Relaxed point defects in BaCa4Cu2N4 (P4/ncc)

Each is one defect in a periodic cell, named by the atoms that it adds and removes. Nearby atoms may have rearranged, and its site needn't be the most stable one. Unless it was free, the lattice is the bulk crystal's, which may come from another functional.

N in place of one Ca atom (Ba8Ca31Cu16N33, charge -1), loosely relaxed in r2SCAN:
88
Lattice="8.2294 8.2294 0 -8.2294 8.2294 0 0 0 12.4182" pbc="T T T"
N 0.534 2.819 0.482
Ca -3.073 3.468 1.026
Ca 7.167 8.842 0.989
Ca -4.858 7.235 1.093
Ca -1.055 8.959 1.143
Ca -2.963 11.671 1.101
Ca 0.705 13.431 1.085
N -0.528 3.05 1.168
Ca 3.372 7.16 1.168
N -7.263 7.64 1.286
N -3.538 9.275 1.344
N 4.771 9.31 1.29
N -0.535 11.361 1.306
N 3.141 13.005 1.264
N 3.369 4.754 1.422
N 1.115 7.959 1.392
Ba 2.079 10.349 2.034
Ba 2.207 2.224 2.248
Cu -0.741 3.237 3.042
Cu -4.874 4.983 3.085
Cu -7.428 7.44 3.105
Cu 0.835 7.534 3.14
Cu -3.276 9.04 3.148
Cu 4.981 9.084 3.102
Cu -0.758 11.58 3.135
Cu 3.477 5.002 3.201
Ba -1.982 6.227 4.173
Ba -2.034 14.423 4.267
N -1.009 3.568 4.795
N -4.663 5.159 4.911
N 5.148 8.842 4.932
N 0.619 15.469 4.933
Ca 1.147 4.863 5.038
N 3.62 5.205 5.025
N 0.579 7.208 4.961
N -3.033 8.808 4.966
N -0.982 11.793 4.953
Ca -0.681 1.058 5.111
Ca -5.143 7.554 5.13
Ca 4.804 11.3 5.094
Ca 1.104 13.061 5.129
Ca 3.053 7.577 5.162
Ca -0.643 9.319 5.16
Ca -3.379 11.299 5.16
Ca -1.042 3.455 7.224
N 1.071 4.645 7.347
Ca -4.788 5.207 7.29
Ca 3.442 5.205 7.349
Ca 0.689 7.138 7.315
Ca -3.006 8.928 7.329
Ca 5.179 8.946 7.306
Ca -1.053 11.676 7.332
Ca 0.71 15.403 7.306
N -0.565 1.051 7.467
N -5.115 7.666 7.493
N 3.086 7.693 7.543
N -0.538 9.274 7.548
N -3.51 11.321 7.516
N 4.729 11.36 7.457
N 1.044 12.944 7.502
Ba 2.079 2.086 8.164
Ba 2.045 10.279 8.227
Cu 0.757 4.878 9.159
Cu -3.339 3.343 9.281
Cu -4.943 7.449 9.316
Cu 7.379 8.972 9.264
Cu -3.321 11.529 9.347
Cu 0.785 13.172 9.321
Cu 3.241 7.44 9.377
Cu -0.809 9.042 9.367
Ba -2.087 6.223 10.457
Ba 6.008 6.118 10.553
N 0.391 5.168 10.885
Ca -0.786 3.054 11.064
N -3.195 3.525 11.112
N -4.758 7.262 11.141
N 7.091 8.743 11.067
N 0.547 13.375 11.136
N 3.43 7.162 11.197
N -1.063 8.8 11.184
N -3.168 11.76 11.164
Ca -7.202 7.572 11.308
Ca 4.713 9.285 11.337
Ca -0.693 11.266 11.339
Ca 3.014 13.089 11.317
Ca -3.462 9.324 11.377
Ca 0.98 7.412 11.512
Ca 2.766 4.693 11.597

N in place of one Ca atom (Ba8Ca31Cu16N33, charge -2, atomic moments summing to 0.6 μB), loosely relaxed in r2SCAN:
88
Lattice="8.2294 8.2294 0 -8.2294 8.2294 0 0 0 12.4182" pbc="T T T"
N 0.545 2.831 0.497
Ca -3.03 3.463 1.048
Ca 7.222 8.922 0.991
Ca -4.868 7.224 1.099
Ca -1.055 8.952 1.142
Ca -2.971 11.644 1.107
Ca 0.712 13.413 1.087
N -0.563 3.067 1.176
Ca 3.378 7.169 1.161
N -7.271 7.597 1.294
N -3.539 9.251 1.348
N 4.76 9.29 1.289
N -0.539 11.352 1.304
N 3.148 12.992 1.268
N 3.402 4.767 1.426
N 1.119 7.97 1.385
Ba 2.105 10.343 2.034
Ba 2.141 2.233 2.245
Cu -0.772 3.27 3.045
Cu -4.877 4.98 3.093
Cu -7.425 7.428 3.113
Cu 0.84 7.538 3.136
Cu 4.984 9.08 3.102
Cu -0.765 11.568 3.132
Cu 3.497 5.001 3.204
Cu -3.28 9.031 3.155
Ba -1.969 6.2 4.151
Ba 6.206 6.206 4.261
N -1.027 3.59 4.822
N -4.671 5.16 4.92
N 5.151 8.844 4.938
N 0.618 15.474 4.948
Ca 1.15 4.854 5.017
N 3.633 5.213 5.031
N 0.592 7.214 4.958
N -3.036 8.803 4.977
N -0.983 11.785 4.952
Ca -0.677 1.085 5.1
Ca -5.146 7.559 5.123
Ca -0.653 9.31 5.148
Ca 4.814 11.303 5.1
Ca 1.095 13.07 5.127
Ca 3.063 7.574 5.154
Ca -3.386 11.294 5.151
Ca -1.041 3.46 7.212
N 1.087 4.644 7.31
Ca -4.794 5.2 7.294
Ca 3.445 5.211 7.344
Ca 0.701 7.136 7.306
Ca -3.015 8.932 7.329
Ca 5.196 8.95 7.306
Ca -1.059 11.67 7.329
Ca 0.702 15.411 7.305
N -0.561 1.058 7.465
N -5.116 7.659 7.491
N 3.093 7.701 7.54
N -0.54 9.267 7.539
N -3.514 11.323 7.512
N 4.72 11.355 7.464
N 1.034 12.944 7.497
Ba 2.069 2.088 8.148
Ba 2.05 10.281 8.224
Cu 0.771 4.894 9.118
Cu -3.337 3.341 9.288
Cu -4.947 7.452 9.318
Cu 7.38 8.977 9.265
Cu -3.34 11.524 9.346
Cu 0.777 13.162 9.318
Cu 3.245 7.439 9.374
Cu -0.803 9.035 9.36
Ba -2.086 6.212 10.483
Ba 6.004 6.112 10.588
N 0.383 5.221 10.825
Ca -0.748 3.073 11.093
N -3.189 3.528 11.116
N -4.775 7.262 11.144
N 7.079 8.738 11.06
N 0.553 13.355 11.134
N 3.436 7.154 11.192
N -1.055 8.804 11.178
N -3.192 11.747 11.166
Ca -7.22 7.564 11.32
Ca 4.723 9.29 11.348
Ca -0.708 11.264 11.343
Ca 3.02 13.083 11.327
Ca -3.46 9.31 11.386
Ca 0.998 7.429 11.502
Ca 2.708 4.673 11.631

N in place of one Cu atom (Ba8Ca32Cu15N33, charge +2), loosely relaxed in r2SCAN:
88
Lattice="8.2294 8.2294 0 -8.2294 8.2294 0 0 0 12.4182" pbc="T T T"
Ca -3.052 3.407 1.098
Ca 0.645 5.118 1.139
Ca -4.806 7.133 1.089
Ca 3.501 7.151 1.095
Ca -1.14 8.94 1.111
Ca 7.147 8.889 1.101
Ca -3.061 11.661 1.091
Ca 0.671 13.408 1.098
N -0.583 3.06 1.307
N 3.073 4.731 1.302
N -7.203 7.64 1.292
N -3.531 9.243 1.278
N 4.673 9.237 1.304
N -0.576 11.27 1.301
N 3.068 12.881 1.309
N 1.028 7.588 1.481
Ba -6.17 10.237 1.933
Ba 2.055 10.31 2.078
N 0.446 7.228 2.641
Cu -0.803 3.286 3.126
Cu -4.894 4.922 3.115
Cu 3.276 4.93 3.12
Cu -3.303 9.028 3.099
Cu 4.913 9.021 3.121
Cu -0.821 11.538 3.109
Cu 0.802 15.647 3.113
N 0.735 7.762 3.816
Ba -2.033 6.173 4.194
Ba -2.034 14.395 4.286
N -1.017 3.551 4.943
N -4.631 5.174 4.92
N 3.457 5.174 4.938
N -3.038 8.79 4.908
N 5.111 8.788 4.942
N -1.025 11.762 4.933
N 0.571 15.427 4.929
Ca -0.693 1.059 5.141
Ca -5.184 7.559 5.121
Ca 3.048 7.592 5.095
Ca -0.689 9.361 5.088
Ca -3.438 11.271 5.118
Ca 4.803 11.274 5.135
Ca 1.09 13.036 5.126
Ca 1.096 4.619 5.172
Ca -1.102 3.411 7.334
Ca -4.78 5.211 7.302
Ca 3.44 5.19 7.304
Ca -3.029 8.899 7.288
Ca 5.184 8.908 7.318
Ca -1.058 11.638 7.306
Ca 0.688 15.378 7.305
N -0.577 1.025 7.512
N 0.996 4.716 7.497
N -5.137 7.675 7.5
N 3.054 7.654 7.484
N -0.549 9.15 7.455
N -3.519 11.325 7.489
N 4.678 11.31 7.506
N 1.037 12.908 7.498
Ca 0.746 7.122 7.635
Ba -6.162 10.261 8.195
Ba 2.08 10.341 8.194
Cu 0.775 4.889 9.347
Cu -4.914 7.428 9.319
Cu 3.262 7.436 9.33
Cu -0.765 8.98 9.315
Cu 7.421 9.027 9.33
Cu -3.309 11.54 9.313
Cu 4.919 11.536 9.326
Cu 0.794 13.141 9.317
Ba -2.046 14.392 10.448
Ba -2.115 6.143 10.478
N -3.092 3.539 11.142
N -4.688 7.186 11.136
N 3.482 7.231 11.15
N -0.968 8.794 11.148
N 7.185 8.782 11.145
N -3.104 11.755 11.136
N 0.552 13.364 11.135
N 0.56 5.123 11.16
Ca -0.703 3.005 11.346
Ca 3.034 4.794 11.343
Ca -7.155 7.535 11.331
Ca -3.431 9.291 11.321
Ca 4.787 9.314 11.335
Ca -0.681 11.265 11.336
Ca 3.014 13.002 11.344
Ca 1.057 7.487 11.377

N in place of one Cu atom (Ba8Ca32Cu15N33, charge -2), loosely relaxed in r2SCAN:
88
Lattice="8.2294 8.2294 0 -8.2294 8.2294 0 0 0 12.4182" pbc="T T T"
Ca 3.595 7.166 1.048
Ca -3.007 3.458 1.089
Ca -4.768 7.158 1.098
Ca -1.036 8.944 1.127
Ca 7.192 8.938 1.087
Ca -3.011 11.666 1.085
Ca 0.708 13.422 1.117
N 3.128 4.675 1.237
Ca 0.783 5.292 1.196
N 1.138 7.777 1.176
N 4.773 9.291 1.22
N -0.515 3.155 1.323
N -7.172 7.67 1.289
N -3.487 9.251 1.291
N -0.552 11.315 1.315
N 3.134 12.945 1.299
Ba -6.153 10.296 1.946
Ba 2.098 10.267 1.947
N 1.566 7.573 2.42
Cu 4.945 9.039 3.048
Cu -0.798 3.303 3.139
Cu -4.918 4.931 3.128
Cu 3.274 4.872 3.068
Cu -3.281 9.03 3.114
Cu -0.816 11.526 3.143
Cu 0.795 15.661 3.109
Ba -1.978 6.189 4.222
Ba 6.052 6.194 4.31
Ca 2.556 7.465 4.644
N 3.422 5.112 4.882
N -3.112 8.804 4.935
N 5.038 8.774 4.856
N 0.548 15.429 4.918
N -1.092 3.477 4.958
N -4.723 5.138 4.954
N -1.072 11.765 4.951
Ca -0.759 1.046 5.11
Ca -5.191 7.524 5.122
Ca -3.469 11.258 5.116
Ca 4.737 11.261 5.115
Ca 1.036 13.016 5.124
Ca 0.969 4.725 5.225
N 0.277 7.019 5.192
Ca -0.669 9.228 5.182
Ca 3.375 5.234 7.231
Ca 5.062 8.844 7.189
Ca -1.142 3.366 7.333
Ca -4.822 5.191 7.307
Ca -3.053 8.908 7.3
Ca -1.117 11.681 7.306
Ca 0.658 15.383 7.286
Ca 0.621 7.107 7.422
N -0.662 0.97 7.474
N 3.002 7.645 7.55
N -5.157 7.654 7.505
N -3.591 11.328 7.491
N 4.627 11.292 7.505
N 0.984 12.934 7.511
N 1.007 4.578 7.59
N -0.609 9.302 7.566
Ba 2.026 10.267 8.128
Ba 2.045 2.058 8.179
Cu -3.327 3.331 9.315
Cu -4.913 7.431 9.324
Cu 3.335 7.407 9.328
Cu 7.399 9.035 9.301
Cu -3.322 11.541 9.308
Cu 0.811 13.156 9.337
Cu 0.795 4.877 9.392
Cu -0.823 9.049 9.371
Ba -2.033 14.402 10.411
Ba -2.035 6.18 10.496
N -3.037 3.587 11.128
N -4.668 7.214 11.144
N 3.645 7.157 11.137
N 7.254 8.847 11.135
N -3.042 11.771 11.122
N 0.602 5.207 11.206
N -1.007 8.794 11.201
N 0.596 13.38 11.164
Ca 3.06 4.79 11.32
Ca -7.137 7.551 11.337
Ca 1.16 7.588 11.271
Ca -3.397 9.312 11.341
Ca 4.827 9.337 11.287
Ca 3.055 13.023 11.346
Ca -0.638 3.085 11.376
Ca -0.632 11.265 11.352

N in place of one Cu atom (Ba8Ca32Cu15N33, charge -1, atomic moments summing to 0.7 μB), loosely relaxed in r2SCAN:
88
Lattice="8.2294 8.2294 0 -8.2294 8.2294 0 0 0 12.4182" pbc="T T T"
Ca -3.006 3.453 1.086
Ca -4.77 7.165 1.099
Ca 3.585 7.153 1.059
Ca 7.19 8.947 1.089
Ca -1.043 8.958 1.121
Ca -3.019 11.661 1.087
Ca 0.712 13.428 1.112
N 3.131 4.674 1.242
Ca 0.78 5.261 1.194
N 1.14 7.754 1.207
N 4.765 9.286 1.222
N -0.515 3.148 1.322
N -7.178 7.666 1.292
N -3.482 9.25 1.287
N -0.555 11.325 1.307
N 3.138 12.949 1.284
Ba 2.096 10.291 1.899
Ba -6.156 10.288 1.955
N 1.606 7.594 2.444
Cu -0.799 3.301 3.138
Cu -4.918 4.922 3.116
Cu 3.291 4.865 3.072
Cu -3.288 9.032 3.112
Cu 4.943 9.041 3.05
Cu -0.806 11.525 3.135
Cu 0.79 15.663 3.111
Ba -1.98 6.184 4.218
Ba 6.055 6.196 4.35
Ca 2.573 7.455 4.655
N -4.738 5.118 4.942
N 3.428 5.099 4.887
N -3.125 8.806 4.933
N 5.035 8.775 4.859
N -1.051 11.745 4.944
N 0.551 15.438 4.92
N -1.086 3.475 4.957
Ca -0.76 1.044 5.116
Ca -5.19 7.516 5.122
Ca -3.455 11.259 5.117
Ca 4.753 11.263 5.114
Ca 1.033 13.036 5.12
Ca 0.967 4.737 5.223
N 0.283 7.028 5.18
Ca -0.695 9.216 5.182
Ca 3.367 5.236 7.239
Ca 5.063 8.856 7.195
Ca -1.139 3.362 7.336
Ca -4.828 5.181 7.302
Ca -3.051 8.912 7.301
Ca -1.106 11.662 7.306
Ca 0.674 15.391 7.291
Ca 0.618 7.104 7.414
N -0.664 0.965 7.48
N -5.142 7.645 7.501
N 3.005 7.648 7.543
N -3.577 11.343 7.49
N 4.633 11.297 7.502
N 0.981 12.938 7.504
N 1.004 4.577 7.593
N -0.607 9.292 7.564
Ba 2.027 10.264 8.136
Ba 2.049 2.057 8.163
Cu -3.332 3.337 9.314
Cu -4.904 7.433 9.32
Cu 3.325 7.423 9.327
Cu 7.402 9.034 9.304
Cu -3.324 11.547 9.307
Cu 0.807 13.15 9.329
Cu 0.786 4.872 9.393
Cu -0.819 9.046 9.37
Ba -2.038 14.408 10.425
Ba -2.036 6.184 10.51
N -3.051 3.58 11.127
N -4.672 7.23 11.143
N 3.62 7.191 11.141
N 7.254 8.841 11.137
N -3.057 11.774 11.123
N 0.594 5.19 11.21
N -0.988 8.805 11.199
N 0.599 13.372 11.154
Ca 3.056 4.801 11.325
Ca -7.14 7.549 11.337
Ca 1.148 7.562 11.288
Ca -3.397 9.318 11.334
Ca 4.845 9.335 11.288
Ca -0.66 11.279 11.345
Ca 3.058 13.047 11.335
Ca -0.64 3.074 11.37

Ba in place of one N atom (Ba9Ca32Cu16N31, charge +3), loosely relaxed in r2SCAN:
88
Lattice="8.2294 8.2294 0 -8.2294 8.2294 0 0 0 12.4182" pbc="T T T"
Ba -2.168 6.206 0.121
Ca -3.041 3.285 1.128
Ca 3.461 7.151 1.07
Ca 7.164 8.917 1.057
Ca -0.992 9.026 1.143
Ca -2.977 11.611 1.087
Ca 0.702 13.411 1.054
N -0.569 3.217 1.222
Ca -4.97 7.184 1.166
N 0.966 7.551 1.244
N -7.252 7.666 1.246
N 4.693 9.222 1.235
N 3.188 4.658 1.273
N -3.459 9.117 1.266
N -0.501 11.323 1.252
N 3.212 12.955 1.259
Ca 0.897 5.14 1.353
Ba -6.133 10.261 1.98
Ba 2.091 10.293 2.01
Cu -0.77 3.371 3.072
Cu -4.82 4.924 3.087
Cu 3.352 4.891 3.113
Cu -7.422 7.424 3.081
Cu 0.788 7.412 3.095
Cu -3.263 8.95 3.096
Cu 4.939 9.036 3.072
Cu -0.77 11.542 3.082
Ba -2.029 14.393 4.254
Ba -2.044 6.171 4.387
N -0.958 3.516 4.898
N -4.681 5.105 4.915
N 3.537 5.125 4.921
N 0.625 7.239 4.912
N -3.097 8.813 4.925
N 5.163 8.819 4.884
N -1.011 11.754 4.891
N 0.611 15.425 4.893
Ca -0.651 1.052 5.082
Ca -5.173 7.53 5.13
Ca 3.088 7.543 5.094
Ca -0.681 9.306 5.129
Ca -3.418 11.27 5.1
Ca 4.837 11.262 5.119
Ca 1.083 13.017 5.079
Ca 1.095 4.814 5.153
Ca -1.027 3.337 7.271
Ca -4.869 5.14 7.264
Ca 3.456 5.188 7.304
Ca 0.787 7.21 7.279
Ca 5.216 8.905 7.279
Ca -3.061 8.996 7.277
Ca -1.059 11.661 7.284
Ca 0.704 15.373 7.281
N -0.545 0.991 7.468
N -5.083 7.619 7.537
N 3.149 7.648 7.48
N -0.586 9.218 7.534
N -3.53 11.347 7.493
N 4.736 11.344 7.528
N 1.015 12.905 7.465
N 0.966 4.746 7.595
Ba 2.08 10.285 8.131
Ba -6.153 10.275 8.186
Cu -0.801 0.806 9.283
Ba -2.127 6.176 9.337
Cu 3.316 7.402 9.302
Cu -3.27 11.518 9.31
Cu 0.827 13.15 9.283
Cu -3.282 3.299 9.352
Cu 0.831 4.922 9.42
Cu -4.938 7.412 9.359
Cu -0.782 9.005 9.356
Ba -2.003 14.392 10.403
N -2.909 3.786 11.112
N -4.504 7.086 11.143
N 3.524 7.167 11.122
N -1.109 8.536 11.128
N 7.188 8.82 11.107
N -2.999 11.726 11.131
N 0.6 13.382 11.105
Ca -0.665 3.011 11.281
Ca 3.211 4.758 11.331
Ca -7.163 7.549 11.29
Ca 1.09 7.56 11.305
Ca -3.409 9.259 11.301
Ca 4.797 9.262 11.281
Ca -0.632 11.269 11.29
Ca 3.08 13.015 11.292

Ba in place of one Cu atom (Ba9Ca32Cu15N32, charge +1), loosely relaxed in r2SCAN:
88
Lattice="8.2294 8.2294 0 -8.2294 8.2294 0 0 0 12.4182" pbc="T T T"
Ba 2.143 10.405 0.244
Ca 3.485 7.123 1.039
Ca -1.095 8.835 1.044
Ca -4.818 7.159 1.135
Ca 7.155 8.92 1.122
Ca -3.03 11.625 1.15
Ca -3.04 3.424 1.152
Ca 0.703 5.294 1.152
N 1.117 7.757 1.153
N 3.098 12.901 1.241
Ca 0.711 13.367 1.166
N -0.562 3.116 1.315
N 3.095 4.679 1.326
N -7.229 7.63 1.307
N -3.541 9.247 1.314
N 4.617 9.264 1.255
N -0.44 11.165 1.294
Ba 2.035 2.076 1.991
Cu -0.793 3.327 3.13
Cu 3.301 4.915 3.145
Cu -3.312 9.022 3.134
Cu 4.847 8.995 3.07
Cu -0.756 11.435 3.096
Cu 3.305 13.085 3.07
Cu 0.782 15.638 3.123
Ba 1.527 9.004 3.253
Ba -2.04 14.352 4.243
Ba -2.03 6.176 4.272
N -1.041 3.539 4.94
N -4.701 5.106 4.903
N 5.09 8.772 4.899
N -1.042 11.717 4.912
N 0.526 15.389 4.931
N 3.505 5.071 4.975
N 0.574 7.294 4.952
N -3.17 8.783 4.965
Ca -0.722 1.054 5.122
Ca 1.036 4.86 5.144
Ca -5.225 7.497 5.122
Ca 4.772 11.25 5.102
Ca 1.072 12.969 5.11
Ca -3.469 11.244 5.151
Ca 3.132 7.395 5.278
Ca -0.849 9.269 5.274
Ca -1.107 3.42 7.302
Ca -4.816 5.177 7.285
Ca 0.672 7.158 7.331
Ca 5.195 8.919 7.302
Ca -1.105 11.653 7.308
Ca 0.65 15.334 7.3
Ca 3.388 5.117 7.375
Ca -3.112 8.893 7.362
N -0.595 0.999 7.503
N 0.982 4.687 7.526
N -5.189 7.626 7.512
N 3.122 7.608 7.543
N -3.56 11.289 7.543
N 4.67 11.313 7.506
N 0.999 12.881 7.512
N -0.627 9.247 7.554
Ba 2.043 10.268 8.083
Ba 1.996 2.025 8.152
Cu 0.774 4.89 9.343
Cu -4.951 7.427 9.327
Cu 3.362 7.426 9.338
Cu 7.434 9.018 9.327
Cu 4.863 11.509 9.335
Cu 0.817 13.054 9.347
Cu -0.82 9.037 9.352
Cu -3.327 11.519 9.355
Ba -2.056 6.163 10.458
Ba -2.04 14.367 10.454
N 3.592 7.192 11.139
N -3.162 3.481 11.167
N 0.565 5.115 11.169
N -4.71 7.259 11.154
Ca 1.079 7.458 11.229
N -1.036 8.779 11.152
N 7.261 8.802 11.157
N -3.11 11.769 11.183
N 0.63 13.24 11.184
Ca 4.935 9.256 11.267
Ca -0.79 11.253 11.303
Ca 3.097 13.164 11.269
Ca -0.687 3.055 11.378
Ca 3.033 4.765 11.366
Ca -7.171 7.506 11.367
Ca -3.47 9.305 11.358

Ca in place of one N atom (Ba8Ca33Cu16N31, charge +3), relaxed in r2SCAN:
88
Lattice="8.2294 8.2294 0 -8.2294 8.2294 0 0 0 12.4182" pbc="T T T"
Ca -3.104 3.418 1.049
Ca -4.797 7.096 1.077
Ca 3.398 7.131 1.108
Ca -1.087 8.839 1.132
Ca 7.114 8.876 1.094
Ca -3.009 11.592 1.127
Ca 0.662 13.371 1.077
N -0.599 3.104 1.229
N 3.108 4.666 1.247
N 1.034 7.624 1.202
N -3.525 9.203 1.243
N 4.522 9.288 1.245
N -7.212 7.64 1.26
N -0.415 11.146 1.262
N 3.021 12.856 1.284
Ca 0.753 5.105 1.411
Ba -6.16 10.19 1.923
Ba 2.118 10.429 2.599
Cu -0.822 3.287 3.069
Cu 3.318 4.868 3.088
Cu -4.917 4.957 3.087
Cu 0.811 7.406 3.056
Cu -3.328 8.987 3.078
Cu 4.879 8.992 3.054
Cu -0.786 11.476 3.064
Cu 0.79 15.62 3.078
Ba -2.054 14.363 4.25
Ba -2.086 6.141 4.276
N -1.004 3.496 4.89
N -4.716 5.089 4.903
N 3.518 5.061 4.903
N 0.593 7.194 4.86
N -3.127 8.768 4.898
N 5.113 8.777 4.865
N -1.021 11.712 4.874
N 0.556 15.407 4.898
Ca -0.69 1.031 5.095
Ca 1.065 4.751 5.113
Ca -5.216 7.52 5.103
Ca 3.06 7.458 5.104
Ca -0.741 9.249 5.111
Ca -3.445 11.22 5.112
Ca 4.834 11.249 5.101
Ca 1.037 13.041 5.115
Ca -1.1 3.365 7.289
Ca -4.836 5.148 7.268
Ca 3.428 5.144 7.308
Ca 0.682 7.122 7.264
Ca -3.056 8.875 7.295
Ca 5.168 8.864 7.259
Ca -1.091 11.609 7.276
Ca 0.658 15.356 7.283
N -0.606 0.979 7.485
N 0.978 4.675 7.527
N -5.163 7.616 7.482
N 3.109 7.572 7.474
N -0.62 9.172 7.483
N -3.542 11.287 7.505
N 4.678 11.28 7.452
N 0.987 12.889 7.471
Ba 2.042 10.263 8.001
Ba -6.173 10.219 8.16
Cu 0.806 4.7 9.345
Cu -4.942 7.393 9.283
Cu 3.131 7.48 9.316
Cu -0.673 8.997 9.318
Cu 7.376 8.983 9.289
Cu -3.308 11.499 9.312
Cu 4.865 11.47 9.266
Cu 0.765 13.106 9.28
Ba -2.308 6.069 10.307
Ba -2.008 14.403 10.372
N -3.129 3.518 11.081
N -4.653 7.14 11.103
N 7.144 8.738 11.127
N -3.09 11.716 11.15
N 0.512 13.377 11.099
Ca 0.814 6.95 11.151
N 3.114 7.459 11.162
N -0.637 8.84 11.162
Ca -0.733 2.927 11.307
Ca 3.166 4.714 11.349
Ca -7.162 7.544 11.324
Ca -3.392 9.253 11.321
Ca 4.814 9.284 11.273
Ca -0.755 11.311 11.293
Ca 2.955 12.98 11.316
Ca 1.649 9.344 12.093

Ca in place of one Cu atom (Ba8Ca33Cu15N32, charge +1), loosely relaxed in r2SCAN:
88
Lattice="8.2294 8.2294 0 -8.2294 8.2294 0 0 0 12.4182" pbc="T T T"
Ca 0.615 5.13 0.895
Ca 3.537 7.167 0.939
Ca -3.049 3.441 1.092
Ca -4.799 7.159 1.093
Ca -1.067 8.913 1.058
Ca 7.151 8.925 1.091
Ca -3.045 11.651 1.08
Ca 0.67 13.435 1.087
N 1.052 7.749 1.178
N -0.591 3.107 1.262
N 3.027 4.737 1.301
N -7.211 7.671 1.286
N 4.694 9.247 1.302
N -3.552 9.268 1.284
N -0.599 11.335 1.275
N 3.083 12.931 1.279
Ba 2.038 10.335 1.836
Ba 2.041 2.043 1.959
Cu -0.772 3.385 3.086
Cu 3.35 4.869 3.101
Ca 1.491 6.857 3.123
Cu -7.44 7.44 3.102
Cu -3.315 9.044 3.1
Cu 4.827 9 3.129
Cu -0.813 11.538 3.098
Cu 3.307 13.144 3.101
Ba -2.042 14.411 4.238
Ba -2.09 6.192 4.328
N -1.025 3.528 4.912
N -4.706 5.14 4.922
N 3.477 5.214 4.902
N -3.118 8.836 4.924
N -1.049 11.786 4.911
N 0.555 15.438 4.917
N 0.446 7.162 5.021
N 5.125 8.822 4.951
Ca -0.697 1.076 5.119
Ca -5.203 7.55 5.116
Ca -0.7 9.297 5.14
Ca -3.432 11.279 5.121
Ca 4.789 11.28 5.116
Ca 1.067 13.025 5.11
Ca 1.047 4.703 5.254
Ca 3.129 7.616 5.342
Ca -1.096 3.414 7.311
Ca -4.811 5.203 7.293
Ca 3.42 5.184 7.331
Ca -3.049 8.934 7.295
Ca -1.084 11.673 7.287
Ca 0.684 15.379 7.29
Ca 0.646 7.153 7.353
Ca 5.215 8.961 7.361
N -0.574 1.026 7.498
N 1.041 4.638 7.515
N -5.14 7.66 7.491
N -0.569 9.287 7.499
N -3.552 11.346 7.486
N 4.688 11.338 7.496
N 1.018 12.923 7.49
N 3.09 7.687 7.551
Ba -6.171 10.251 8.197
Ba 2.028 10.323 8.188
Cu -0.797 0.797 9.316
Cu 0.781 4.881 9.299
Cu -4.922 7.427 9.309
Cu 3.349 7.448 9.33
Cu -0.823 9.049 9.304
Cu -3.325 11.551 9.309
Cu 4.905 11.552 9.315
Cu 0.803 13.149 9.311
Ba -2.091 6.194 10.44
Ba -2.021 14.391 10.428
N -3.109 3.536 11.134
N 0.547 5.131 11.084
N -4.698 7.21 11.13
N 3.597 7.18 11.109
N -1.056 8.797 11.111
N 7.202 8.803 11.132
N -3.116 11.774 11.131
N 0.571 13.364 11.131
Ca -0.725 3.018 11.278
Ca 3.044 4.798 11.296
Ca -7.153 7.545 11.332
Ca 1.073 7.57 11.267
Ca -3.446 9.307 11.329
Ca 4.818 9.32 11.315
Ca -0.707 11.273 11.322
Ca 3.029 13.043 11.327

Cu in place of one N atom (Ba8Ca32Cu17N31, charge +2), relaxed in r2SCAN:
88
Lattice="8.2294 8.2294 0 -8.2294 8.2294 0 0 0 12.4182" pbc="T T T"
N -0.473 3.462 0.949
Ca -3.031 3.51 0.951
Ca 7.176 8.963 0.97
Ca -4.812 7.163 1.058
Ca 3.521 7.229 1.141
Ca -1.079 8.94 1.15
Ca 0.673 13.452 1.066
N -7.22 7.721 1.213
N 4.784 9.326 1.232
Ca -2.959 11.674 1.154
N 3.101 12.952 1.228
N -3.558 9.281 1.308
N -0.526 11.328 1.313
N 3.233 4.783 1.384
N 1.09 7.756 1.402
Ca 0.961 5.411 1.793
Ba -6.116 10.307 1.821
Ba 2.087 10.358 1.974
Cu -0.724 3.437 2.876
Cu -4.903 4.956 3.048
Cu -7.444 7.483 3.035
Cu -3.323 9.063 3.128
Cu 4.976 9.066 3.052
Cu -0.782 11.551 3.135
Cu 3.387 4.919 3.222
Cu 0.814 7.64 3.246
Ba -2.097 6.238 4.253
Ba -2.024 14.412 4.271
N -0.922 3.538 4.701
N 0.566 15.436 4.848
N -4.675 5.17 4.862
N -3.084 8.818 4.941
N 5.127 8.826 4.874
N -1.039 11.788 4.946
Ca -0.678 1.075 5.026
N 3.506 5.122 5.032
N 0.572 7.222 5.005
Ca 4.81 11.292 5.008
Ca -5.205 7.582 5.079
Ca 1.084 13.031 5.083
Ca 3.053 7.54 5.166
Ca -0.704 9.34 5.183
Ca -3.442 11.269 5.176
Ca 1.088 4.826 5.253
Ca -1.099 3.407 7.198
Ca -4.798 5.212 7.227
Ca 5.167 8.934 7.241
Ca 0.69 15.372 7.221
Ca -3.042 8.914 7.318
Ca -1.086 11.69 7.318
N -0.578 1.03 7.415
Ca 3.422 5.184 7.391
Ca 0.67 7.193 7.386
N 4.716 11.355 7.362
N 3.097 7.645 7.537
N -5.163 7.674 7.464
N 1.037 12.923 7.46
N -0.58 9.283 7.556
N -3.556 11.316 7.553
N 0.916 4.717 7.7
Ba 2.023 10.3 8.122
Ba -6.162 10.263 8.204
Cu 7.386 8.87 9.178
Cu 4.821 11.528 9.182
Cu -4.93 7.415 9.272
Cu 0.8 13.157 9.273
Cu 3.228 7.41 9.361
Cu -0.806 9.02 9.368
Cu -3.306 11.517 9.366
Cu 0.759 4.835 9.53
Ba -2.058 14.35 10.389
Ba -2.179 6.2 10.474
Ca -1.064 2.729 10.86
N -3.285 3.441 11.012
N 7.092 8.658 11.021
N -4.677 7.2 11.092
N 0.533 13.372 11.098
N 3.418 7.167 11.187
N -1.032 8.754 11.185
N -3.065 11.749 11.19
Ca -7.164 7.524 11.262
Ca 4.639 9.227 11.303
Ca 2.956 13.02 11.282
Ca 3.17 4.791 11.446
Ca -3.422 9.321 11.357
Ca -0.664 11.252 11.351
Ca 1.042 7.564 11.466
Cu 0.313 4.47 11.917
